Relaxed crystal structures

Sr8As5I (I-4), relaxed in r2SCAN+rVV10:
{"group": "I-4", "cell": {"a": 9.55, "c": 9.457}, "sites": [["Sr", "8g", 0.0681, 0.3085, 0.931], ["Sr", "8g", 0.0768, 0.1634, 0.309], ["As", "2a", 0, 0, 0], ["As", "8g", 0.1339, 0.2472, 0.6202], ["I", "2c", 0, 0.5, 0.25]]}

Sr8Bi5I (I-4), relaxed in r2SCAN+rVV10:
{"group": "I-4", "cell": {"a": 10.13, "c": 10.132}, "sites": [["Sr", "8g", 0.0738, 0.1678, 0.3017], ["Sr", "8g", 0.0748, 0.3151, 0.9326], ["Bi", "2a", 0, 0, 0], ["Bi", "8g", 0.1318, 0.2492, 0.6175], ["I", "2c", 0, 0.5, 0.25]]}

Sr8Bi5Cl (I-4), relaxed in r2SCAN+rVV10:
{"group": "I-4", "cell": {"a": 9.995, "c": 10.17}, "sites": [["Sr", "8g", 0.0674, 0.1803, 0.2976], ["Sr", "8g", 0.0776, 0.3161, 0.9292], ["Bi", "2a", 0, 0, 0], ["Bi", "8g", 0.1299, 0.2498, 0.6152], ["Cl", "2c", 0, 0.5, 0.25]]}

Sr8Bi5Br (I-4), relaxed in r2SCAN+rVV10:
{"group": "I-4", "cell": {"a": 10.048, "c": 10.144}, "sites": [["Sr", "8g", 0.07, 0.1749, 0.2994], ["Sr", "8g", 0.0764, 0.316, 0.9312], ["Bi", "2a", 0, 0, 0], ["Bi", "8g", 0.1305, 0.2496, 0.6164], ["Br", "2c", 0, 0.5, 0.25]]}

Sr8Sb5Cl (I-4), relaxed in r2SCAN+rVV10:
{"group": "I-4", "cell": {"a": 9.862, "c": 9.994}, "sites": [["Sr", "8g", 0.0691, 0.1776, 0.2988], ["Sr", "8g", 0.0769, 0.3161, 0.9309], ["Sb", "2a", 0, 0, 0], ["Sb", "8g", 0.1302, 0.2498, 0.6165], ["Cl", "2c", 0, 0.5, 0.25]]}

Sr8Sb5I (I-4), relaxed in r2SCAN+rVV10:
{"group": "I-4", "cell": {"a": 9.994, "c": 9.977}, "sites": [["Sr", "8g", 0.075, 0.166, 0.3023], ["Sr", "8g", 0.0743, 0.3146, 0.933], ["Sb", "2a", 0, 0, 0], ["Sb", "8g", 0.1321, 0.249, 0.6181], ["I", "2c", 0, 0.5, 0.25]]}

Sr8As5Cl (I-4), relaxed in r2SCAN+rVV10:
{"group": "I-4", "cell": {"a": 9.406, "c": 9.428}, "sites": [["Sr", "8g", 0.0713, 0.3116, 0.9307], ["Sr", "8g", 0.0702, 0.1744, 0.3055], ["As", "2a", 0, 0, 0], ["As", "8g", 0.1319, 0.2488, 0.6189], ["Cl", "2c", 0, 0.5, 0.25]]}

Sr8Bi5I (I-4), relaxed in r2SCAN:
{"group": "I-4", "cell": {"a": 10.201, "c": 10.202}, "sites": [["Sr", "8g", 0.0736, 0.1678, 0.3024], ["Sr", "8g", 0.0741, 0.3139, 0.9314], ["Bi", "2a", 0, 0, 0], ["Bi", "8g", 0.1322, 0.2491, 0.6175], ["I", "2c", 0, 0.5, 0.25]]}
